Relaxed structures from a DFT study of an adlayer of NH on Al/Co-terminated CoAl(110)

They can include metastable forms and reference structures, such as a clean host or a free molecule. Learned potentials proposed many of the starting structures, and made any amorphous part.

A slab (Al32Co32H8N8), relaxed in rev-vdW-DF2 with the first 32 atoms held:
80
Lattice="9.8332 0 0 -3.2777 9.2708 0 0 0 22.5" pbc="T T F"
Al 0 0 6
Co 2.458 0 6
Al 4.917 0 6
Co 7.375 0 6
Co -0.819 2.318 6
Al 1.639 2.318 6
Co 4.097 2.318 6
Al 6.555 2.318 6
Al -1.639 4.635 6
Co 0.819 4.635 6
Al 3.278 4.635 6
Co 5.736 4.635 6
Co -2.458 6.953 6
Al 0 6.953 6
Co 2.458 6.953 6
Al 4.917 6.953 6
Co 0.819 1.159 8.007
Al 3.278 1.159 8.007
Co 5.736 1.159 8.007
Al 8.194 1.159 8.007
Al 0 3.477 8.007
Co 2.458 3.477 8.007
Al 4.917 3.477 8.007
Co 7.375 3.477 8.007
Co -0.819 5.794 8.007
Al 1.639 5.794 8.007
Co 4.097 5.794 8.007
Al 6.555 5.794 8.007
Al -1.639 8.112 8.007
Co 0.819 8.112 8.007
Al 3.278 8.112 8.007
Co 5.736 8.112 8.007
Al 0.015 0.013 9.971
Al 4.925 0.023 9.972
Al 1.647 2.292 10.028
Co 4.087 2.316 9.978
Al 6.535 2.337 10.003
Co 9.015 2.309 10.035
Al 3.259 4.619 9.97
Al 8.188 4.637 9.97
Co 5.718 4.67 9.994
Al -0.01 6.947 10.011
Al 4.919 6.963 9.994
Co -0.802 9.241 10.041
Co 7.37 0.009 10.072
Co 0.817 4.63 10.076
Co -2.457 6.968 10.073
Co 2.457 6.954 10.072
Co 7.337 3.63 11.928
Co 0.738 1.059 12
Co 5.62 1.165 11.989
Co 2.557 3.49 11.993
Al 5.043 3.501 12.019
Co 3.928 5.552 12.036
Co 1.057 8.326 12.025
Co 5.957 8.299 12.027
Al 3.143 1.13 12.126
Al 7.973 1.361 12.095
Al 0.161 3.327 12.098
Co -1.139 5.555 12.095
Al 1.429 5.868 12.084
Al 6.36 5.893 12.095
Al 3.533 7.986 12.098
Al -1.427 7.94 12.201
N 0.066 6.882 12.963
N 4.938 6.929 12.999
N 4.069 2.389 13.123
N 9.155 0.53 13.187
N -1.127 4.007 13.213
N 2.549 4.966 13.217
N 2.429 8.945 13.2
N 1.976 0.197 13.261
H 0.139 6.878 13.988
H 4.883 6.979 14.023
H 4.067 2.418 14.148
H 1.765 0.369 14.247
H 9.353 0.435 14.186
H -1.303 4.046 14.219
H 2.718 4.809 14.213
H 2.253 9.076 14.199

A slab (Al32Co32H8N8), relaxed in rev-vdW-DF2 with the first 32 atoms held:
80
Lattice="9.8332 0 0 -3.2777 9.2708 0 0 0 22.5" pbc="T T F"
Al 0 0 6
Co 2.458 0 6
Al 4.917 0 6
Co 7.375 0 6
Co -0.819 2.318 6
Al 1.639 2.318 6
Co 4.097 2.318 6
Al 6.555 2.318 6
Al -1.639 4.635 6
Co 0.819 4.635 6
Al 3.278 4.635 6
Co 5.736 4.635 6
Co -2.458 6.953 6
Al 0 6.953 6
Co 2.458 6.953 6
Al 4.917 6.953 6
Co 0.819 1.159 8.007
Al 3.278 1.159 8.007
Co 5.736 1.159 8.007
Al 8.194 1.159 8.007
Al 0 3.477 8.007
Co 2.458 3.477 8.007
Al 4.917 3.477 8.007
Co 7.375 3.477 8.007
Co -0.819 5.794 8.007
Al 1.639 5.794 8.007
Co 4.097 5.794 8.007
Al 6.555 5.794 8.007
Al -1.639 8.112 8.007
Co 0.819 8.112 8.007
Al 3.278 8.112 8.007
Co 5.736 8.112 8.007
Co 2.441 0.006 10.023
Al 4.899 0.013 10.003
Al 9.822 0.005 10.005
Al 1.625 2.328 9.961
Co 4.086 2.332 10.023
Al 6.547 2.328 9.966
Al 3.269 4.644 10.005
Al 8.18 4.645 10.007
Co 5.744 4.655 10.047
Co 7.359 6.939 10.047
Al -0.013 6.957 9.966
Al 4.903 6.963 9.958
Co 7.377 0.022 10.05
Co 9.005 2.329 10.078
Co 0.806 4.64 10.078
Co 2.438 6.944 10.05
Co 1.051 1.339 12.03
Co 5.788 1.465 12.046
Co 2.366 3.199 12.03
Co 7.112 3.318 12.032
Al 4.734 3.612 12.044
Co -0.758 6.095 12.032
Co 4.144 6.111 12.029
Co 0.548 7.961 12.046
Co 5.453 7.963 12.029
Al -1.828 8.239 12.044
Al 3.073 8.257 12.028
Al 3.447 1.04 12.064
Al 8.414 1.014 12.125
Al -0.236 3.643 12.092
Al 1.848 5.636 12.125
Al 6.734 5.668 12.135
N 3.329 4.61 12.985
N 8.18 4.645 12.989
N -3.237 9.231 12.985
N 1.677 9.244 12.981
N 7.223 1.861 13.237
N 0.941 2.811 13.227
N 0.654 6.476 13.237
N 5.54 6.512 13.242
H -1.609 4.615 14.014
H 3.322 4.618 14.012
H -3.247 9.235 14.012
H 1.701 9.227 14.007
H 7.087 1.986 14.244
H 1.086 2.709 14.236
H 0.49 6.561 14.244
H 5.382 6.624 14.247

A slab (Al32Co32H10N10), relaxed in rev-vdW-DF2 with the first 32 atoms held:
84
Lattice="9.8332 0 0 -3.2777 9.2708 0 0 0 22.5" pbc="T T F"
Al 0 0 6
Co 2.458 0 6
Al 4.917 0 6
Co 7.375 0 6
Co -0.819 2.318 6
Al 1.639 2.318 6
Co 4.097 2.318 6
Al 6.555 2.318 6
Al -1.639 4.635 6
Co 0.819 4.635 6
Al 3.278 4.635 6
Co 5.736 4.635 6
Co -2.458 6.953 6
Al 0 6.953 6
Co 2.458 6.953 6
Al 4.917 6.953 6
Co 0.819 1.159 8.007
Al 3.278 1.159 8.007
Co 5.736 1.159 8.007
Al 8.194 1.159 8.007
Al 0 3.477 8.007
Co 2.458 3.477 8.007
Al 4.917 3.477 8.007
Co 7.375 3.477 8.007
Co -0.819 5.794 8.007
Al 1.639 5.794 8.007
Co 4.097 5.794 8.007
Al 6.555 5.794 8.007
Al -1.639 8.112 8.007
Co 0.819 8.112 8.007
Al 3.278 8.112 8.007
Co 5.736 8.112 8.007
Al 4.897 0.014 9.941
Al 8.175 4.649 9.941
Co 7.374 0.017 10.031
Al 1.648 2.311 10.027
Al 6.514 2.347 9.998
Co 8.998 2.313 10.031
Al 3.284 4.631 9.973
Co 0.818 4.652 10.031
Co 2.442 6.949 10.031
Al 4.926 6.947 10.027
Al -0.041 6.982 9.998
Al -3.272 9.267 9.973
Co 4.102 2.331 10.066
Co 5.725 4.626 10.067
Co -2.453 6.966 10.066
Co -0.83 9.262 10.067
Co 5.592 0.95 11.98
Co 0.696 1.07 11.99
Al 7.991 1.303 11.998
Co 2.502 3.623 11.989
Co 7.524 3.682 11.981
Co -0.963 5.585 11.98
Co 3.974 5.705 11.989
Al 1.436 5.938 11.999
Co 0.969 8.317 11.98
Co 5.78 8.259 11.989
Al 0.179 3.351 12.072
Al 3.457 7.986 12.072
Al 3.174 1.232 12.181
Al 6.452 5.868 12.18
Al 5.084 3.358 12.419
Al -1.471 7.994 12.42
N 6.611 2.278 12.953
N 0.056 6.914 12.953
N 9.111 0.511 13.155
N -0.992 4.178 13.227
N 2.556 5.146 13.155
N 2.285 8.814 13.227
N 1.969 0.358 13.267
N 3.597 2.66 13.266
N 5.248 4.993 13.266
N 6.875 7.296 13.266
H 6.764 2.17 13.964
H 0.208 6.806 13.965
H 9.365 0.333 14.127
H 2.81 4.968 14.127
H 1.773 0.587 14.246
H 3.318 2.767 14.245
H -1.157 4.295 14.232
H 5.053 5.221 14.245
H 6.595 7.402 14.245
H 2.12 8.93 14.232

A slab (Al32Co32H10N10), relaxed in rev-vdW-DF2 with the first 32 atoms held:
84
Lattice="9.8332 0 0 -3.2777 9.2708 0 0 0 22.5" pbc="T T F"
Al 0 0 6
Co 2.458 0 6
Al 4.917 0 6
Co 7.375 0 6
Co -0.819 2.318 6
Al 1.639 2.318 6
Co 4.097 2.318 6
Al 6.555 2.318 6
Al -1.639 4.635 6
Co 0.819 4.635 6
Al 3.278 4.635 6
Co 5.736 4.635 6
Co -2.458 6.953 6
Al 0 6.953 6
Co 2.458 6.953 6
Al 4.917 6.953 6
Co 0.819 1.159 8.007
Al 3.278 1.159 8.007
Co 5.736 1.159 8.007
Al 8.194 1.159 8.007
Al 0 3.477 8.007
Co 2.458 3.477 8.007
Al 4.917 3.477 8.007
Co 7.375 3.477 8.007
Co -0.819 5.794 8.007
Al 1.639 5.794 8.007
Co 4.097 5.794 8.007
Al 6.555 5.794 8.007
Al -1.639 8.112 8.007
Co 0.819 8.112 8.007
Al 3.278 8.112 8.007
Co 5.736 8.112 8.007
Al 4.897 0.014 9.941
Al 8.174 4.65 9.94
Co 7.372 0.018 10.031
Al 1.647 2.312 10.027
Al 6.513 2.347 9.998
Co 8.996 2.314 10.031
Al 3.283 4.632 9.974
Co 0.818 4.653 10.03
Co 2.442 6.95 10.031
Al 4.924 6.948 10.028
Al -0.042 6.983 9.998
Al -3.273 9.268 9.973
Co 4.101 2.332 10.067
Co 5.724 4.627 10.066
Co -2.454 6.968 10.067
Co -0.832 9.262 10.067
Co 5.59 0.952 11.982
Co 0.693 1.073 11.99
Al 7.989 1.304 12
Co 2.497 3.624 11.99
Co 7.522 3.685 11.981
Co -0.965 5.587 11.98
Co 3.97 5.705 11.989
Al 1.434 5.941 11.998
Co 0.966 8.321 11.981
Co 5.777 8.261 11.988
Al 0.175 3.353 12.07
Al 3.453 7.987 12.073
Al 3.172 1.234 12.18
Al 6.449 5.869 12.181
Al 5.081 3.361 12.418
Al -1.475 7.996 12.416
N 6.609 2.281 12.953
N 0.053 6.916 12.951
N 9.109 0.511 13.155
N -0.994 4.181 13.227
N 2.553 5.148 13.155
N 2.281 8.816 13.228
N 1.968 0.358 13.266
N 3.596 2.661 13.266
N 5.244 4.996 13.267
N 6.871 7.298 13.265
H 6.759 2.175 13.965
H 0.204 6.809 13.963
H 9.366 0.329 14.126
H 2.809 4.969 14.127
H 1.775 0.586 14.246
H 3.317 2.768 14.246
H -1.159 4.299 14.231
H 5.047 5.222 14.246
H 6.593 7.414 14.243
H 2.112 8.929 14.232

A slab (Al32Co32H10N10), relaxed in rev-vdW-DF2 with the first 32 atoms held:
84
Lattice="9.8332 0 0 -3.2777 9.2708 0 0 0 22.5" pbc="T T F"
Al 0 0 6
Co 2.458 0 6
Al 4.917 0 6
Co 7.375 0 6
Co -0.819 2.318 6
Al 1.639 2.318 6
Co 4.097 2.318 6
Al 6.555 2.318 6
Al -1.639 4.635 6
Co 0.819 4.635 6
Al 3.278 4.635 6
Co 5.736 4.635 6
Co -2.458 6.953 6
Al 0 6.953 6
Co 2.458 6.953 6
Al 4.917 6.953 6
Co 0.819 1.159 8.007
Al 3.278 1.159 8.007
Co 5.736 1.159 8.007
Al 8.194 1.159 8.007
Al 0 3.477 8.007
Co 2.458 3.477 8.007
Al 4.917 3.477 8.007
Co 7.375 3.477 8.007
Co -0.819 5.794 8.007
Al 1.639 5.794 8.007
Co 4.097 5.794 8.007
Al 6.555 5.794 8.007
Al -1.639 8.112 8.007
Co 0.819 8.112 8.007
Al 3.278 8.112 8.007
Co 5.736 8.112 8.007
Al 3.266 4.61 9.924
Al -1.616 4.676 9.934
Co 2.461 0.001 10.036
Co 7.375 0 10.04
Al 9.817 0.033 9.995
Al 1.6 2.309 9.998
Co 4.123 2.274 10.035
Al 6.571 2.296 10
Co 0.821 4.638 10.031
Co 5.732 4.637 10.025
Al 0.023 6.952 10.028
Al 4.888 6.974 9.999
Al 1.658 9.246 9.989
Co 8.982 2.348 10.09
Co 2.475 6.934 10.066
Co 7.35 6.987 10.061
Co 2.499 3.512 11.865
Co 0.758 1.101 12.011
Al 5.054 3.3 12.031
Co 7.483 3.818 11.951
Co 3.907 5.425 11.991
Co -0.893 5.746 11.987
Al 6.369 5.985 12.018
Co 0.894 8.212 12
Co 5.75 0.889 12.07
Al 3.093 1.252 12.066
Al -1.457 8.023 12.065
Co 5.737 8.409 12.065
Al 0.128 3.464 12.224
Al 1.556 5.829 12.215
Al 8.109 1.551 12.342
Al 3.399 7.774 12.275
N 4.96 6.769 12.946
N 7.393 0.018 13.043
N 6.473 2.513 12.969
N 4.254 0.437 13.189
N 3.772 3.961 13.177
N 7.553 5.24 13.174
N -2.601 8.862 13.188
N 0.35 4.957 13.277
N 1.975 7.266 13.31
N -0.287 2.068 13.365
H 6.408 2.562 13.995
H 5.023 6.742 13.972
H 4.104 9.261 14.074
H 4.408 0.248 14.182
H 3.599 4.01 14.184
H 7.753 5.056 14.16
H -2.752 9.052 14.182
H 0.031 1.967 14.33
H 0.129 5.085 14.266
H 1.687 7.377 14.284

A slab (Al32Co32H10N10), relaxed in rev-vdW-DF2 with the first 32 atoms held:
84
Lattice="9.8332 0 0 -3.2777 9.2708 0 0 0 22.5" pbc="T T F"
Al 0 0 6
Co 2.458 0 6
Al 4.917 0 6
Co 7.375 0 6
Co -0.819 2.318 6
Al 1.639 2.318 6
Co 4.097 2.318 6
Al 6.555 2.318 6
Al -1.639 4.635 6
Co 0.819 4.635 6
Al 3.278 4.635 6
Co 5.736 4.635 6
Co -2.458 6.953 6
Al 0 6.953 6
Co 2.458 6.953 6
Al 4.917 6.953 6
Co 0.819 1.159 8.007
Al 3.278 1.159 8.007
Co 5.736 1.159 8.007
Al 8.194 1.159 8.007
Al 0 3.477 8.007
Co 2.458 3.477 8.007
Al 4.917 3.477 8.007
Co 7.375 3.477 8.007
Co -0.819 5.794 8.007
Al 1.639 5.794 8.007
Co 4.097 5.794 8.007
Al 6.555 5.794 8.007
Al -1.639 8.112 8.007
Co 0.819 8.112 8.007
Al 3.278 8.112 8.007
Co 5.736 8.112 8.007
Al 9.813 0.014 9.94
Al 3.258 4.649 9.941
Co 2.456 0.017 10.031
Al 1.598 2.347 9.998
Co 4.081 2.314 10.031
Al 6.564 2.312 10.027
Al -1.633 4.632 9.974
Co 5.734 4.652 10.031
Al 0.009 6.947 10.027
Co 7.358 6.949 10.031
Al 4.875 6.982 9.998
Al 1.644 9.267 9.973
Co -0.815 2.332 10.067
Co 0.808 4.627 10.067
Co 2.463 6.967 10.067
Co 4.086 9.262 10.066
Co 0.674 0.951 11.98
Co 5.61 1.069 11.989
Al 3.073 1.304 11.999
Co 7.417 3.625 11.99
Co 2.606 3.683 11.981
Co 3.952 5.586 11.981
Co -0.944 5.707 11.99
Al 6.351 5.939 11.999
Co 0.86 8.259 11.989
Co 5.884 8.319 11.98
Al 5.094 3.351 12.072
Al -1.463 7.988 12.07
Al 8.089 1.233 12.18
Al 1.534 5.868 12.181
Al 0.166 3.36 12.419
Al 3.443 7.995 12.418
N 1.693 2.28 12.953
N 4.97 6.915 12.953
N 4.193 0.511 13.155
N 3.923 4.179 13.227
N 7.471 5.147 13.155
N -2.633 8.815 13.227
N 6.884 0.358 13.266
N 8.512 2.66 13.267
N 0.329 4.994 13.267
N 1.957 7.296 13.267
H 1.844 2.173 13.965
H 5.121 6.809 13.965
H 4.446 0.331 14.127
H 7.724 4.969 14.128
H 6.69 0.584 14.245
H 8.234 2.768 14.246
H 3.757 4.296 14.231
H 0.135 5.221 14.246
H 1.679 7.405 14.246
H -2.8 8.933 14.231

A slab (Al32Co32H10N10, net moment 3.3 μB), relaxed in rev-vdW-DF2 with the first 32 atoms held:
84
Lattice="9.8332 0 0 -3.2777 9.2708 0 0 0 22.5" pbc="T T F"
Al 0 0 6
Co 2.458 0 6
Al 4.917 0 6
Co 7.375 0 6
Co -0.819 2.318 6
Al 1.639 2.318 6
Co 4.097 2.318 6
Al 6.555 2.318 6
Al -1.639 4.635 6
Co 0.819 4.635 6
Al 3.278 4.635 6
Co 5.736 4.635 6
Co -2.458 6.953 6
Al 0 6.953 6
Co 2.458 6.953 6
Al 4.917 6.953 6
Co 0.819 1.159 8.007
Al 3.278 1.159 8.007
Co 5.736 1.159 8.007
Al 8.194 1.159 8.007
Al 0 3.477 8.007
Co 2.458 3.477 8.007
Al 4.917 3.477 8.007
Co 7.375 3.477 8.007
Co -0.819 5.794 8.007
Al 1.639 5.794 8.007
Co 4.097 5.794 8.007
Al 6.555 5.794 8.007
Al -1.639 8.112 8.007
Co 0.819 8.112 8.007
Al 3.278 8.112 8.007
Co 5.736 8.112 8.007
Al 4.895 0.015 9.94
Al 8.173 4.651 9.94
Co 7.37 0.018 10.031
Al 1.645 2.313 10.026
Al 6.512 2.349 9.999
Co 8.995 2.317 10.032
Al 3.281 4.633 9.974
Co 0.815 4.654 10.031
Al 4.923 6.949 10.026
Al -0.044 6.984 9.999
Co 2.44 6.952 10.031
Al -3.274 9.268 9.974
Co 4.1 2.333 10.066
Co 5.723 4.628 10.067
Co -2.456 6.968 10.066
Co -0.833 9.264 10.067
Co 5.587 0.953 11.985
Co 0.693 1.073 11.99
Al 7.988 1.305 11.999
Co 2.498 3.625 11.99
Co 7.52 3.686 11.986
Co -0.969 5.588 11.985
Co 3.971 5.708 11.99
Al 1.432 5.94 11.999
Co 0.964 8.321 11.985
Co 5.776 8.261 11.99
Al 0.177 3.353 12.071
Al 3.454 7.988 12.071
Al 3.167 1.237 12.177
Al 6.445 5.873 12.176
Al 5.08 3.362 12.418
Al -1.476 7.998 12.419
N 6.607 2.281 12.955
N 0.051 6.917 12.955
N 9.108 0.513 13.154
N -0.993 4.179 13.23
N 2.554 5.148 13.154
N 2.285 8.814 13.23
N 1.968 0.36 13.267
N 3.595 2.66 13.266
N 5.247 4.995 13.266
N 6.873 7.296 13.266
H 6.758 2.174 13.967
H 0.203 6.81 13.967
H 9.363 0.334 14.127
H 2.807 4.97 14.127
H 1.773 0.589 14.246
H 3.317 2.766 14.245
H -1.154 4.293 14.236
H 5.053 5.223 14.245
H 6.594 7.402 14.245
H 2.123 8.928 14.235

A slab (Al32Co32H12N12), relaxed in rev-vdW-DF2 with the first 32 atoms held:
88
Lattice="9.8332 0 0 -3.2777 9.2708 0 0 0 22.5" pbc="T T F"
Al 0 0 6
Co 2.458 0 6
Al 4.917 0 6
Co 7.375 0 6
Co -0.819 2.318 6
Al 1.639 2.318 6
Co 4.097 2.318 6
Al 6.555 2.318 6
Al -1.639 4.635 6
Co 0.819 4.635 6
Al 3.278 4.635 6
Co 5.736 4.635 6
Co -2.458 6.953 6
Al 0 6.953 6
Co 2.458 6.953 6
Al 4.917 6.953 6
Co 0.819 1.159 8.007
Al 3.278 1.159 8.007
Co 5.736 1.159 8.007
Al 8.194 1.159 8.007
Al 0 3.477 8.007
Co 2.458 3.477 8.007
Al 4.917 3.477 8.007
Co 7.375 3.477 8.007
Co -0.819 5.794 8.007
Al 1.639 5.794 8.007
Co 4.097 5.794 8.007
Al 6.555 5.794 8.007
Al -1.639 8.112 8.007
Co 0.819 8.112 8.007
Al 3.278 8.112 8.007
Co 5.736 8.112 8.007
Al 4.91 6.957 9.896
Al 4.905 0.008 9.96
Co 7.359 0.057 10.038
Al 1.686 2.284 9.981
Co 4.133 2.335 10.001
Al 6.584 2.365 9.991
Al -1.64 4.636 10.038
Al 3.293 4.619 9.99
Al -0.034 6.911 9.991
Co 2.399 6.949 10.038
Co -0.824 9.231 10.001
Al -3.258 9.261 9.99
Co -0.78 2.321 10.089
Co 0.83 4.597 10.089
Co 5.736 4.642 10.106
Co 7.369 6.951 10.106
Co 4.164 6.059 11.908
Co 5.508 7.961 11.907
Al 3.497 1.004 11.973
Al 8.336 1.099 12.029
Co 5.788 1.494 12.037
Al 1.743 5.681 12.029
Co 0.521 7.951 12.038
Al 3.135 8.213 11.973
Co 1.105 1.195 12.062
Co 2.52 3.196 12.062
Al 0.102 3.404 12.086
Co 7.359 3.504 12.186
Co -0.851 5.8 12.186
Al 4.799 3.823 12.297
Al 6.503 5.832 12.335
Al -2.005 8.107 12.298
N 9.619 0.076 12.944
N 3.135 4.813 12.944
N 1.848 9.123 12.852
N 4.158 2.308 13.078
N -0.79 9.217 13.079
N 7.2 1.908 13.207
N -1.062 4.228 13.191
N 0.601 6.481 13.208
N 4.291 7.396 13.192
N 1.251 2.592 13.294
N 6.12 4.378 13.42
N -2.088 6.677 13.42
H 1.754 9.19 13.871
H 9.58 0.067 13.97
H 3.131 4.852 13.97
H 2.542 0.007 14.104
H 4.118 2.237 14.103
H 7.025 2.042 14.208
H -1.202 4.327 14.201
H 0.416 6.6 14.208
H 4.449 7.286 14.2
H 1.48 2.429 14.28
H 6.365 4.265 14.405
H -1.899 6.484 14.405

A slab (Al32Co32H12N12), relaxed in rev-vdW-DF2 with the first 32 atoms held:
88
Lattice="9.8332 0 0 -3.2777 9.2708 0 0 0 22.5" pbc="T T F"
Al 0 0 6
Co 2.458 0 6
Al 4.917 0 6
Co 7.375 0 6
Co -0.819 2.318 6
Al 1.639 2.318 6
Co 4.097 2.318 6
Al 6.555 2.318 6
Al -1.639 4.635 6
Co 0.819 4.635 6
Al 3.278 4.635 6
Co 5.736 4.635 6
Co -2.458 6.953 6
Al 0 6.953 6
Co 2.458 6.953 6
Al 4.917 6.953 6
Co 0.819 1.159 8.007
Al 3.278 1.159 8.007
Co 5.736 1.159 8.007
Al 8.194 1.159 8.007
Al 0 3.477 8.007
Co 2.458 3.477 8.007
Al 4.917 3.477 8.007
Co 7.375 3.477 8.007
Co -0.819 5.794 8.007
Al 1.639 5.794 8.007
Co 4.097 5.794 8.007
Al 6.555 5.794 8.007
Al -1.639 8.112 8.007
Co 0.819 8.112 8.007
Al 3.278 8.112 8.007
Co 5.736 8.112 8.007
Al 4.908 0.007 9.915
Al 0.047 0.039 10.01
Co 7.44 0.018 10.011
Al 6.537 2.326 9.996
Al 3.257 4.578 10.009
Co 5.701 4.607 9.979
Al 8.161 4.659 9.976
Co 2.463 6.886 10.011
Al 4.927 6.946 9.961
Co -2.443 6.996 9.979
Al -0.014 6.968 9.996
Co -0.812 2.347 10.097
Al 1.662 2.301 10.067
Co 4.105 2.311 10.089
Co 0.794 4.619 10.097
Co -0.81 9.266 10.088
Co 5.689 0.863 11.933
Al 6.397 5.907 11.886
Al 3.379 8.041 11.887
Co 1.084 8.255 11.933
Al 8.071 1.26 12.018
Co 7.325 3.746 12.048
Co 4.07 5.524 12.05
Co -1.089 5.752 12.048
Al 1.503 5.877 12.018
Co 5.982 8.228 12.049
Al -0.064 3.522 12.105
Co 0.929 1.1 12.24
Co 2.551 3.393 12.24
Al 5 3.105 12.306
Al -1.261 8.157 12.306
N 6.691 2.153 12.941
N 0.201 6.88 12.941
N 5.659 4.67 13.026
N 7.316 7.015 13.026
N 4.56 7.205 12.955
N 9.236 0.474 13.176
N 1.119 2.685 13.199
N 2.632 5.04 13.177
N -1.228 4.345 13.284
Al 3.626 0.912 13.397
N 1.841 9.128 13.463
N 2.004 0.186 13.647
N 3.77 2.683 13.647
H 6.689 2.131 13.968
H 5.736 4.774 14.046
H 0.22 6.89 13.968
H 7.244 6.907 14.046
H 4.721 7.092 13.96
H 9.326 0.367 14.193
H 1.258 2.587 14.209
H 2.762 4.99 14.193
H 2.438 8.704 14.181
H -1.458 4.508 14.27
H 1.459 0.112 14.507
H 3.657 3.22 14.508

A slab (Al32Co32H12N12), relaxed in rev-vdW-DF2 with the first 32 atoms held:
88
Lattice="9.8332 0 0 -3.2777 9.2708 0 0 0 22.5" pbc="T T F"
Al 0 0 6
Co 2.458 0 6
Al 4.917 0 6
Co 7.375 0 6
Co -0.819 2.318 6
Al 1.639 2.318 6
Co 4.097 2.318 6
Al 6.555 2.318 6
Al -1.639 4.635 6
Co 0.819 4.635 6
Al 3.278 4.635 6
Co 5.736 4.635 6
Co -2.458 6.953 6
Al 0 6.953 6
Co 2.458 6.953 6
Al 4.917 6.953 6
Co 0.819 1.159 8.007
Al 3.278 1.159 8.007
Co 5.736 1.159 8.007
Al 8.194 1.159 8.007
Al 0 3.477 8.007
Co 2.458 3.477 8.007
Al 4.917 3.477 8.007
Co 7.375 3.477 8.007
Co -0.819 5.794 8.007
Al 1.639 5.794 8.007
Co 4.097 5.794 8.007
Al 6.555 5.794 8.007
Al -1.639 8.112 8.007
Co 0.819 8.112 8.007
Al 3.278 8.112 8.007
Co 5.736 8.112 8.007
Al 4.866 6.919 9.921
Al 4.901 0.016 9.975
Co 7.382 0.004 10.003
Al 1.706 2.321 9.976
Al 6.612 2.364 9.952
Al -1.638 4.636 10.026
Al 3.279 4.627 9.991
Al -0.058 6.936 9.979
Co 2.375 6.958 10.044
Al -3.245 9.242 9.974
Co -0.81 9.264 10.012
Co -0.746 2.315 10.077
Co 4.142 2.318 10.094
Co 0.825 4.63 10.078
Co 5.738 4.642 10.101
Co 7.345 6.938 10.092
Co 6.035 1.388 11.944
Co 5.471 7.845 11.921
Al 8.415 1.052 11.985
Co 1.177 1.2 12.004
Al 0.089 3.436 12.035
Al 1.615 5.788 12.04
Co 4.094 5.805 12.022
Co 0.515 8.032 12.008
Al 3.106 8.173 11.982
Al 3.698 1.135 12.241
Co 2.556 3.405 12.179
Al 4.968 3.514 12.245
Co 7.434 3.455 12.175
Co -0.88 5.841 12.186
Al -2.012 8.1 12.235
Al 6.487 5.766 12.316
N 9.659 0.015 12.883
N 1.865 9.204 12.895
N -0.793 9.251 12.992
N 2.839 4.985 13.145
N 7.314 1.862 13.202
N 1.224 2.607 13.219
N -1.031 4.271 13.187
N 0.485 6.616 13.219
N 4.221 7.299 13.179
N 3.842 2.558 13.376
N 6.136 4.319 13.392
N -2.147 6.693 13.394
H 9.625 0.036 13.911
H 1.89 9.171 13.923
H -0.8 9.25 14.024
H 7.077 1.938 14.196
H 1.429 2.454 14.213
H -1.177 4.354 14.197
H 2.993 4.958 14.157
H 0.284 6.77 14.213
H 4.381 7.206 14.187
H 3.707 2.759 14.369
H 6.317 4.174 14.388
H -1.975 6.505 14.385

A slab (Al32Co32H12N12), relaxed in rev-vdW-DF2 with the first 32 atoms held:
88
Lattice="9.8332 0 0 -3.2777 9.2708 0 0 0 22.5" pbc="T T F"
Al 0 0 6
Co 2.458 0 6
Al 4.917 0 6
Co 7.375 0 6
Co -0.819 2.318 6
Al 1.639 2.318 6
Co 4.097 2.318 6
Al 6.555 2.318 6
Al -1.639 4.635 6
Co 0.819 4.635 6
Al 3.278 4.635 6
Co 5.736 4.635 6
Co -2.458 6.953 6
Al 0 6.953 6
Co 2.458 6.953 6
Al 4.917 6.953 6
Co 0.819 1.159 8.007
Al 3.278 1.159 8.007
Co 5.736 1.159 8.007
Al 8.194 1.159 8.007
Al 0 3.477 8.007
Co 2.458 3.477 8.007
Al 4.917 3.477 8.007
Co 7.375 3.477 8.007
Co -0.819 5.794 8.007
Al 1.639 5.794 8.007
Co 4.097 5.794 8.007
Al 6.555 5.794 8.007
Al -1.639 8.112 8.007
Co 0.819 8.112 8.007
Al 3.278 8.112 8.007
Co 5.736 8.112 8.007
Al 4.911 6.956 9.896
Al 4.905 0.007 9.961
Co 7.36 0.056 10.037
Al 1.686 2.284 9.981
Co 4.133 2.334 10.001
Al 6.584 2.363 9.991
Al -1.64 4.635 10.038
Al 3.294 4.618 9.99
Al -0.034 6.91 9.991
Co 2.4 6.948 10.038
Co -0.823 9.23 10.002
Al -3.257 9.26 9.99
Co -0.779 2.32 10.091
Co 0.83 4.596 10.089
Co 5.736 4.639 10.106
Co 7.369 6.95 10.107
Co 4.164 6.057 11.908
Co 5.51 7.96 11.908
Al 3.496 1.003 11.97
Al 8.337 1.097 12.029
Co 5.787 1.491 12.037
Al 1.744 5.678 12.029
Co 0.524 7.951 12.038
Al 3.138 8.21 11.973
Co 1.105 1.194 12.062
Co 2.519 3.194 12.063
Al 0.103 3.404 12.087
Co 7.36 3.502 12.187
Co -0.852 5.798 12.186
Al 4.798 3.821 12.3
Al 6.502 5.83 12.337
Al -2.003 8.107 12.298
N 9.62 0.074 12.943
N 3.136 4.81 12.946
N 1.852 9.12 12.852
N 4.159 2.304 13.078
N -0.786 9.215 13.079
N 7.2 1.905 13.206
N -1.062 4.226 13.192
N 0.601 6.479 13.207
N 4.295 7.393 13.194
N 1.251 2.59 13.295
N 6.121 4.376 13.421
N -2.09 6.677 13.421
H 1.756 9.188 13.871
H 9.58 0.065 13.969
H 3.129 4.85 13.972
H 2.545 0.008 14.104
H 4.119 2.229 14.102
H 7.025 2.037 14.207
H -1.202 4.324 14.202
H 0.417 6.598 14.208
H 4.449 7.284 14.202
H 1.477 2.427 14.282
H 6.362 4.262 14.407
H -1.901 6.487 14.407
